Relaxed surfaces of MoTe2 (P63/mmc)

Miller indices refer to the conventional cell with roughly a = 3.5 Å, c = 13.5 Å. A slab's termination, or an adsorbate's site, needn't be the most stable one. Unless it was free, the lattice is the bulk crystal's, which may come from another functional.

A (0001) slab (2 Mo and 4 Te atoms), relaxed in r2SCAN+rVV10:
6
Lattice="3.542 0 0 -1.771 3.0675 0 0 0 25.2587" pbc="T T F"
Te 0 2.045 7.284
Mo 1.771 1.022 9.077
Te 0 2.045 10.872
Te 1.771 1.022 14.387
Mo 0 2.045 16.182
Te 1.771 1.022 17.974
